Relaxed point defects in TiSrBa2Fe2O8 (P4/mmm)

Each is one defect in a periodic cell, named by the atoms that it adds and removes. Nearby atoms may have rearranged, and its site needn't be the most stable one. Unless it was free, the lattice is the bulk crystal's, which may come from another functional.

One interstitial O atom (Ba8Fe8O33Sr4Ti4), relaxed in r2SCAN+U with the lattice free:
57
Lattice="-7.9239 0 -0.0003 0 7.9242 0.0003 11.8855 -11.8866 -11.8618" pbc="T T T"
Ti 3.991 -3.929 -11.809
O 3.962 -7.929 -9.892
O 3.952 -3.966 -9.873
O 7.913 -3.956 -9.895
O 7.923 -7.92 -9.839
Ba 1.975 -5.944 -9.802
Ba 5.94 -5.945 -9.804
Ba 1.974 -1.979 -9.804
Ba 5.941 -1.978 -9.804
Fe 3.958 -7.925 -7.97
Fe 7.918 -3.961 -7.974
Fe 7.92 -7.923 -7.941
Fe 3.957 -3.962 -7.826
O 3.957 -6.046 -7.721
O 1.88 -3.961 -7.723
O 6.032 -3.961 -7.722
O 3.957 -1.879 -7.72
O -0.005 -5.93 -7.591
O -0.005 -1.992 -7.59
O 2.003 0 -7.587
O 5.913 0 -7.586
Sr 2.035 -5.882 -5.935
Sr 5.878 -5.882 -5.934
O 3.956 -3.962 -5.934
Sr 2.034 -2.042 -5.934
Sr 5.878 -2.042 -5.934
O -0.006 -1.994 -4.277
O -2.014 0 -4.282
O 2 0 -4.282
O -0.006 1.992 -4.279
O -1.891 -3.963 -4.146
O 1.881 -3.963 -4.146
O 3.956 -1.878 -4.148
O 3.956 1.879 -4.148
Fe 3.956 -3.962 -4.042
Fe -3.969 0.001 -3.898
Fe -0.007 -0.001 -3.927
Fe -0.005 3.961 -3.894
Ba -1.986 -1.98 -2.067
Ba 1.973 -1.979 -2.064
Ba -1.985 1.979 -2.064
Ba 1.972 1.978 -2.064
O -3.973 0.005 -1.976
O -0.01 -0.004 -2.029
O -3.964 3.966 -1.995
O 0 3.956 -1.973
Ti -4.002 3.929 -0.059
O -5.968 -0.001 -0.005
O -2.002 0 -0.006
O -3.967 2 -0.002
O -0.006 1.962 -0.004
O -5.929 3.964 -0.001
O -1.971 3.963 0
Ti -0.041 3.997 -0.003
O -0.007 5.929 -0.005
O -3.966 5.958 -0.001
Ti -3.931 7.89 -0.003
